Relaxed structures from a DFT study of interstitial Si at the Lomer edge dislocation in Si (Fd-3m)

They can include metastable forms and reference structures, such as a clean host or a free molecule. Learned potentials proposed many of the starting structures, and made any amorphous part.

The defect in the dipole's cell (Si561, charge -2), relaxed in r2SCAN:
561
Lattice="19.118 -19.3038 -1.9265 19.1181 19.3038 1.9234 0 0 15.3992" pbc="T T T"
Si 31.166 -6.122 -0.051
Si 33.183 -4.827 -0.054
Si 19.261 -17.182 -0.003
Si 17.439 -15.793 -0.004
Si 21.257 -15.823 -0.003
Si 15.898 -11.675 -0.003
Si 19.64 -11.717 -0.004
Si 23.472 -11.723 -0.006
Si 12.13 -11.558 -0.003
Si 25.443 -10.371 -0.008
Si 10.197 -10.294 -0.002
Si 14.051 -10.291 -0.003
Si 17.783 -10.31 -0.003
Si 21.556 -10.329 -0.005
Si 8.258 -6.469 -0.002
Si 12.103 -6.469 -0.003
Si 15.813 -6.306 -0.004
Si 19.511 -6.191 -0.006
Si 23.365 -6.173 -0.011
Si 27.276 -6.101 -0.036
Si 10.181 -5.236 -0.002
Si 6.475 -5.018 -0.001
Si 13.886 -5.02 -0.003
Si 17.561 -4.81 -0.003
Si 21.37 -4.804 -0.005
Si 25.244 -4.755 -0.012
Si 29.189 -4.659 -0.032
Si 9.001 -1.242 -0.003
Si 11.382 -1.242 -0.002
Si 5.418 -0.752 -0.003
Si 14.972 -0.759 -0.004
Si 1.555 -0.674 -0.007
Si 18.843 -0.703 -0.004
Si 22.716 -0.664 -0.004
Si 26.657 -0.552 0.001
Si 32.05 -0.751 0.203
Si 21.42 -14.462 1.926
Si 17.619 -14.449 1.927
Si 19.554 -13.072 1.926
Si 23.41 -13.116 1.923
Si 15.84 -12.985 1.925
Si 10.188 -9.011 1.922
Si 14.044 -9.007 1.922
Si 17.777 -8.976 1.922
Si 29.282 -8.951 1.921
Si 21.545 -8.944 1.921
Si 25.43 -8.945 1.921
Si 8.256 -7.746 1.923
Si 12.119 -7.745 1.922
Si 15.885 -7.617 1.923
Si 19.617 -7.554 1.922
Si 23.457 -7.564 1.921
Si 27.342 -7.506 1.921
Si 10.184 -3.99 1.923
Si 6.574 -3.713 1.923
Si 13.792 -3.719 1.922
Si 32.676 -3.696 1.92
Si 17.362 -3.455 1.922
Si 21.159 -3.438 1.921
Si 25.027 -3.372 1.92
Si 28.897 -3.31 1.92
Si 8.499 -2.473 1.923
Si 11.873 -2.477 1.923
Si 4.985 -2.083 1.923
Si 15.384 -2.093 1.922
Si 30.899 -2.124 1.921
Si 19.165 -2.049 1.922
Si 22.983 -2.027 1.921
Si 26.872 -1.944 1.921
Si 33.595 -1.614 1.919
Si 35.902 -1.581 1.92
Si 7.949 1.901 1.923
Si 12.451 1.898 1.923
Si 3.959 2.04 1.923
Si 16.454 2.027 1.922
Si 20.317 2.058 1.922
Si 24.121 2.098 1.922
Si 34.614 2.148 1.92
Si 27.671 2.44 1.92
Si 31.065 2.445 1.922
Si 10.198 3.111 1.922
Si 14.347 3.344 1.923
Si 6.057 3.351 1.922
Si 18.298 3.44 1.922
Si 22.132 3.46 1.922
Si 25.745 3.697 1.921
Si 32.971 3.722 1.921
Si 29.363 3.954 1.921
Si 8.249 7.474 1.92
Si 12.124 7.478 1.921
Si 16.033 7.573 1.922
Si 19.878 7.568 1.923
Si 23.618 7.62 1.922
Si 27.393 7.731 1.921
Si 10.178 8.911 1.918
Si 14.047 8.932 1.921
Si 17.95 8.963 1.923
Si 21.726 8.987 1.923
Si 25.467 9 1.922
Si 23.66 13.002 1.924
Si 19.929 13.142 1.933
Si 16.046 13.156 1.94
Si 18.052 14.541 1.934
Si 21.904 14.502 1.927
Si 18.952 -18.461 1.978
Si 32.048 -0.752 3.637
Si 15.897 -11.671 3.848
Si 12.127 -11.557 3.846
Si 10.195 -10.293 3.847
Si 14.049 -10.29 3.848
Si 17.783 -10.307 3.849
Si 21.557 -10.326 3.85
Si 8.258 -6.469 3.847
Si 12.102 -6.469 3.847
Si 15.812 -6.305 3.848
Si 19.511 -6.189 3.848
Si 10.181 -5.236 3.847
Si 6.474 -5.018 3.847
Si 13.885 -5.019 3.848
Si 17.561 -4.809 3.847
Si 21.37 -4.803 3.848
Si 9.002 -1.241 3.848
Si 11.382 -1.242 3.848
Si 5.419 -0.752 3.85
Si 14.972 -0.759 3.848
Si 18.843 -0.703 3.849
Si 22.716 -0.665 3.848
Si 26.658 -0.552 3.842
Si 12.839 0.548 3.848
Si 7.552 0.552 3.849
Si 3.621 0.689 3.849
Si 16.782 0.673 3.848
Si 20.657 0.713 3.848
Si 24.534 0.76 3.847
Si 30.629 1.127 3.805
Si 28.205 1.177 3.817
Si 10.196 4.571 3.848
Si 6.176 4.746 3.849
Si 14.22 4.742 3.848
Si 18.117 4.811 3.847
Si 21.937 4.818 3.847
Si 25.63 5.007 3.842
Si 33.034 5.024 3.846
Si 29.341 5.212 3.84
Si 8.232 6.033 3.849
Si 12.155 6.034 3.848
Si 16.112 6.17 3.848
Si 19.982 6.199 3.847
Si 23.699 6.301 3.845
Si 27.418 6.451 3.846
Si 31.248 6.47 3.845
Si 21.711 10.33 3.846
Si 25.453 10.29 3.846
Si 14.032 10.364 3.848
Si 17.938 10.357 3.847
Si 16.009 11.734 3.847
Si 23.608 11.682 3.846
Si 12.086 11.793 3.848
Si 19.86 11.755 3.847
Si 18.259 15.937 3.847
Si 22.107 15.87 3.847
Si 20.303 17.286 3.847
Si 19.279 -17.158 3.894
Si 17.466 -15.756 3.887
Si 21.27 -15.808 3.868
Si 19.641 -11.713 3.851
Si 23.472 -11.722 3.85
Si 25.443 -10.37 3.851
Si 23.366 -6.17 3.852
Si 27.277 -6.099 3.877
Si 31.166 -6.121 3.892
Si 25.245 -4.753 3.853
Si 33.184 -4.827 3.896
Si 29.19 -4.657 3.873
Si 1.556 -0.673 3.854
Si 36.04 -0.43 3.939
Si 34.146 0.911 3.909
Si 33.451 -3.335 5.741
Si 29.307 -3.124 5.743
Si 35.574 -1.964 5.728
Si 31.573 -1.895 5.689
Si 27.675 2.432 5.736
Si 31.084 2.406 5.73
Si 29.383 3.93 5.743
Si 18.86 -18.56 5.77
Si 21.424 -14.454 5.79
Si 17.626 -14.423 5.798
Si 19.564 -13.057 5.788
Si 23.415 -13.111 5.782
Si 15.837 -12.975 5.777
Si 10.186 -9.011 5.771
Si 14.041 -9.005 5.772
Si 17.776 -8.971 5.773
Si 25.426 -8.951 5.787
Si 29.272 -8.968 5.795
Si 21.547 -8.937 5.773
Si 8.255 -7.745 5.771
Si 12.117 -7.744 5.772
Si 15.883 -7.616 5.773
Si 19.618 -7.552 5.773
Si 23.459 -7.564 5.777
Si 27.336 -7.521 5.795
Si 10.188 -3.99 5.772
Si 6.575 -3.716 5.772
Si 13.8 -3.718 5.773
Si 17.383 -3.453 5.772
Si 21.209 -3.429 5.772
Si 25.156 -3.341 5.77
Si 8.5 -2.475 5.772
Si 11.877 -2.476 5.773
Si 4.981 -2.091 5.771
Si 15.396 -2.093 5.772
Si 19.193 -2.048 5.772
Si 23.052 -2.018 5.772
Si 27.057 -1.903 5.765
Si 7.948 1.9 5.775
Si 12.451 1.898 5.773
Si 3.958 2.039 5.777
Si 16.455 2.026 5.773
Si 20.318 2.059 5.772
Si 24.122 2.096 5.77
Si 34.636 2.198 5.8
Si 10.198 3.111 5.774
Si 14.347 3.344 5.773
Si 6.056 3.35 5.776
Si 18.298 3.44 5.773
Si 22.133 3.461 5.772
Si 25.749 3.692 5.759
Si 32.961 3.733 5.781
Si 8.25 7.475 5.776
Si 12.124 7.479 5.775
Si 16.033 7.573 5.773
Si 19.878 7.568 5.771
Si 23.618 7.619 5.769
Si 27.391 7.732 5.768
Si 10.179 8.912 5.778
Si 14.047 8.932 5.774
Si 17.95 8.963 5.771
Si 21.726 8.987 5.77
Si 25.466 9.001 5.77
Si 23.661 13 5.77
Si 19.93 13.142 5.761
Si 16.046 13.156 5.755
Si 18.052 14.54 5.76
Si 21.905 14.5 5.767
Si 32.002 -0.549 7.649
Si 19.21 -17.226 7.696
Si 17.412 -15.806 7.695
Si 21.226 -15.846 7.694
Si 15.893 -11.661 7.698
Si 19.653 -11.689 7.698
Si 23.478 -11.714 7.703
Si 12.118 -11.554 7.697
Si 25.448 -10.371 7.708
Si 10.19 -10.29 7.697
Si 14.042 -10.287 7.697
Si 17.783 -10.301 7.698
Si 21.567 -10.313 7.7
Si 8.266 -6.471 7.697
Si 12.108 -6.469 7.697
Si 15.82 -6.303 7.698
Si 19.527 -6.184 7.697
Si 23.396 -6.157 7.697
Si 27.348 -6.038 7.696
Si 31.267 -6.037 7.69
Si 10.187 -5.236 7.697
Si 6.484 -5.02 7.697
Si 13.892 -5.019 7.698
Si 17.573 -4.809 7.697
Si 21.392 -4.799 7.697
Si 25.288 -4.736 7.696
Si 33.335 -4.727 7.682
Si 29.309 -4.567 7.686
Si 8.999 -1.242 7.697
Si 11.381 -1.242 7.698
Si 5.406 -0.759 7.698
Si 14.976 -0.76 7.697
Si 1.537 -0.694 7.697
Si 18.851 -0.704 7.697
Si 22.73 -0.663 7.697
Si 35.909 -0.647 7.682
Si 26.683 -0.549 7.693
Si 7.544 0.548 7.697
Si 12.841 0.546 7.697
Si 3.603 0.679 7.696
Si 16.786 0.672 7.697
Si 20.664 0.714 7.697
Si 24.545 0.763 7.696
Si 34.129 0.816 7.68
Si 28.156 1.232 7.688
Si 30.543 1.235 7.687
Si 10.197 4.571 7.7
Si 6.176 4.746 7.701
Si 14.221 4.742 7.699
Si 18.118 4.811 7.697
Si 21.938 4.818 7.696
Si 25.633 5.001 7.686
Si 33.027 5.038 7.698
Si 29.344 5.194 7.673
Si 8.233 6.032 7.702
Si 12.157 6.033 7.7
Si 16.113 6.17 7.698
Si 19.984 6.199 7.696
Si 23.702 6.299 7.691
Si 27.424 6.442 7.685
Si 31.237 6.475 7.696
Si 21.712 10.33 7.692
Si 25.456 10.285 7.697
Si 14.037 10.366 7.7
Si 17.938 10.362 7.692
Si 16.012 11.749 7.687
Si 23.61 11.68 7.695
Si 12.072 11.766 7.729
Si 19.862 11.76 7.687
Si 18.273 15.898 7.69
Si 22.106 15.855 7.694
Si 20.302 17.271 7.69
Si 18.86 -18.56 9.622
Si 21.419 -14.46 9.603
Si 17.623 -14.425 9.595
Si 19.561 -13.061 9.604
Si 23.408 -13.122 9.611
Si 15.834 -12.976 9.617
Si 10.189 -9.011 9.623
Si 14.044 -9.004 9.622
Si 17.781 -8.969 9.623
Si 21.558 -8.932 9.624
Si 25.45 -8.928 9.623
Si 29.309 -8.929 9.621
Si 8.258 -7.746 9.623
Si 12.12 -7.743 9.623
Si 15.888 -7.615 9.622
Si 23.473 -7.555 9.623
Si 19.625 -7.549 9.622
Si 27.373 -7.48 9.622
Si 10.189 -3.99 9.623
Si 6.576 -3.718 9.622
Si 13.801 -3.717 9.622
Si 17.387 -3.452 9.622
Si 21.217 -3.428 9.622
Si 25.17 -3.338 9.621
Si 33.469 -3.341 9.62
Si 29.33 -3.109 9.621
Si 8.5 -2.476 9.622
Si 11.878 -2.476 9.623
Si 4.981 -2.094 9.623
Si 15.399 -2.094 9.622
Si 19.198 -2.048 9.622
Si 23.061 -2.017 9.622
Si 35.569 -1.994 9.62
Si 27.07 -1.896 9.621
Si 31.598 -1.873 9.62
Si 7.939 1.896 9.622
Si 12.451 1.896 9.622
Si 3.94 2.03 9.622
Si 16.456 2.025 9.622
Si 20.318 2.058 9.622
Si 24.12 2.097 9.622
Si 34.552 2.122 9.619
Si 27.652 2.461 9.62
Si 31.033 2.463 9.621
Si 10.195 3.108 9.622
Si 6.044 3.343 9.621
Si 14.348 3.342 9.622
Si 18.298 3.44 9.622
Si 22.131 3.461 9.622
Si 25.728 3.71 9.621
Si 32.942 3.733 9.62
Si 29.341 3.977 9.62
Si 8.25 7.47 9.633
Si 12.129 7.479 9.626
Si 16.038 7.573 9.623
Si 19.88 7.57 9.62
Si 23.623 7.614 9.619
Si 27.4 7.714 9.62
Si 10.179 8.904 9.639
Si 14.055 8.934 9.624
Si 17.953 8.966 9.619
Si 21.73 8.986 9.618
Si 25.475 8.99 9.62
Si 23.674 12.995 9.62
Si 16.101 13.144 9.618
Si 19.962 13.122 9.618
Si 18.099 14.517 9.614
Si 21.921 14.494 9.619
Si 19.277 -17.161 11.499
Si 17.464 -15.758 11.505
Si 21.268 -15.811 11.524
Si 15.896 -11.671 11.546
Si 19.639 -11.715 11.54
Si 23.468 -11.728 11.536
Si 12.127 -11.557 11.548
Si 25.44 -10.379 11.533
Si 10.195 -10.293 11.548
Si 14.048 -10.29 11.546
Si 17.783 -10.308 11.544
Si 21.556 -10.329 11.54
Si 8.265 -6.47 11.548
Si 12.108 -6.469 11.548
Si 15.82 -6.304 11.547
Si 19.526 -6.185 11.547
Si 23.396 -6.157 11.546
Si 27.348 -6.038 11.547
Si 10.187 -5.236 11.548
Si 6.483 -5.02 11.548
Si 13.891 -5.019 11.547
Si 17.572 -4.809 11.546
Si 21.392 -4.799 11.546
Si 25.288 -4.736 11.547
Si 8.999 -1.242 11.547
Si 11.381 -1.242 11.548
Si 5.406 -0.759 11.548
Si 14.976 -0.76 11.546
Si 1.537 -0.695 11.548
Si 18.851 -0.704 11.547
Si 22.73 -0.663 11.546
Si 26.682 -0.549 11.549
Si 7.543 0.547 11.547
Si 12.841 0.546 11.547
Si 3.603 0.679 11.548
Si 16.786 0.671 11.547
Si 20.664 0.713 11.546
Si 24.545 0.763 11.547
Si 10.197 4.567 11.547
Si 6.17 4.738 11.545
Si 14.223 4.74 11.547
Si 18.119 4.811 11.547
Si 21.937 4.82 11.547
Si 33.025 5.037 11.543
Si 8.226 6.018 11.546
Si 12.159 6.029 11.547
Si 16.115 6.169 11.547
Si 19.982 6.202 11.547
Si 31.236 6.475 11.544
Si 21.72 10.324 11.545
Si 25.46 10.284 11.543
Si 14.054 10.375 11.547
Si 17.951 10.355 11.547
Si 16.034 11.743 11.547
Si 23.616 11.677 11.544
Si 12.126 11.828 11.547
Si 19.875 11.751 11.546
Si 18.281 15.883 11.546
Si 22.109 15.851 11.546
Si 20.302 17.263 11.546
Si 31.267 -6.037 11.551
Si 33.335 -4.727 11.56
Si 29.309 -4.568 11.556
Si 35.908 -0.647 11.557
Si 32.002 -0.549 11.591
Si 34.128 0.815 11.558
Si 28.156 1.232 11.553
Si 30.543 1.235 11.555
Si 25.631 5.003 11.556
Si 29.343 5.195 11.568
Si 23.7 6.302 11.55
Si 27.422 6.443 11.556
Si 18.951 -18.462 13.415
Si 29.271 -8.97 13.446
Si 27.333 -7.524 13.446
Si 34.634 2.196 13.438
Si 17.618 -14.45 13.465
Si 21.419 -14.463 13.466
Si 19.554 -13.073 13.466
Si 23.41 -13.118 13.467
Si 15.839 -12.985 13.469
Si 10.188 -9.011 13.473
Si 14.044 -9.007 13.471
Si 17.776 -8.977 13.47
Si 25.422 -8.956 13.453
Si 21.543 -8.947 13.466
Si 8.256 -7.746 13.473
Si 12.119 -7.745 13.472
Si 15.885 -7.618 13.471
Si 19.617 -7.556 13.469
Si 23.455 -7.57 13.463
Si 10.187 -3.99 13.473
Si 6.575 -3.716 13.473
Si 13.8 -3.718 13.472
Si 17.382 -3.453 13.471
Si 21.209 -3.43 13.471
Si 25.155 -3.341 13.472
Si 33.452 -3.335 13.5
Si 29.306 -3.124 13.498
Si 8.499 -2.475 13.472
Si 11.877 -2.476 13.472
Si 4.98 -2.09 13.475
Si 15.396 -2.093 13.471
Si 19.193 -2.048 13.471
Si 23.052 -2.018 13.471
Si 35.573 -1.965 13.511
Si 27.056 -1.903 13.477
Si 7.947 1.898 13.471
Si 12.452 1.897 13.472
Si 3.956 2.036 13.469
Si 16.455 2.026 13.471
Si 20.318 2.059 13.471
Si 24.121 2.097 13.473
Si 27.675 2.433 13.504
Si 31.082 2.406 13.512
Si 10.198 3.108 13.471
Si 6.054 3.345 13.471
Si 14.349 3.343 13.472
Si 18.299 3.44 13.472
Si 22.133 3.462 13.471
Si 25.748 3.693 13.483
Si 32.96 3.733 13.459
Si 29.382 3.931 13.498
Si 8.247 7.468 13.461
Si 12.128 7.478 13.468
Si 16.037 7.573 13.471
Si 19.878 7.57 13.474
Si 23.617 7.621 13.474
Si 27.39 7.733 13.474
Si 10.176 8.902 13.456
Si 14.053 8.934 13.469
Si 17.952 8.966 13.475
Si 21.725 8.99 13.475
Si 25.465 9.002 13.473
Si 23.674 12.994 13.47
Si 16.101 13.144 13.476
Si 19.962 13.122 13.474
Si 18.099 14.516 13.478
Si 21.922 14.493 13.473
Si 31.573 -1.896 13.551
Si 36.039 -0.431 15.3
Si 34.146 0.911 15.331
Si 12.84 0.547 15.397
Si 7.552 0.551 15.397
Si 3.62 0.687 15.398
Si 16.782 0.673 15.396
Si 20.657 0.713 15.395
Si 24.534 0.761 15.396
Si 30.629 1.127 15.438
Si 28.205 1.177 15.423
Si 10.197 4.571 15.395
Si 6.176 4.745 15.394
Si 14.221 4.742 15.396
Si 18.117 4.811 15.397
Si 21.937 4.818 15.397
Si 25.629 5.007 15.4
Si 33.033 5.024 15.394
Si 29.341 5.212 15.401
Si 8.232 6.032 15.393
Si 12.156 6.033 15.395
Si 16.113 6.17 15.397
Si 19.983 6.199 15.397
Si 23.699 6.302 15.397
Si 27.417 6.451 15.396
Si 31.248 6.469 15.395
Si 21.71 10.332 15.401
Si 25.453 10.29 15.398
Si 14.036 10.366 15.394
Si 17.937 10.362 15.402
Si 16.011 11.748 15.407
Si 23.608 11.683 15.399
Si 12.07 11.765 15.366
Si 19.861 11.761 15.406
Si 18.273 15.898 15.402
Si 22.106 15.855 15.398
Si 20.302 17.27 15.401
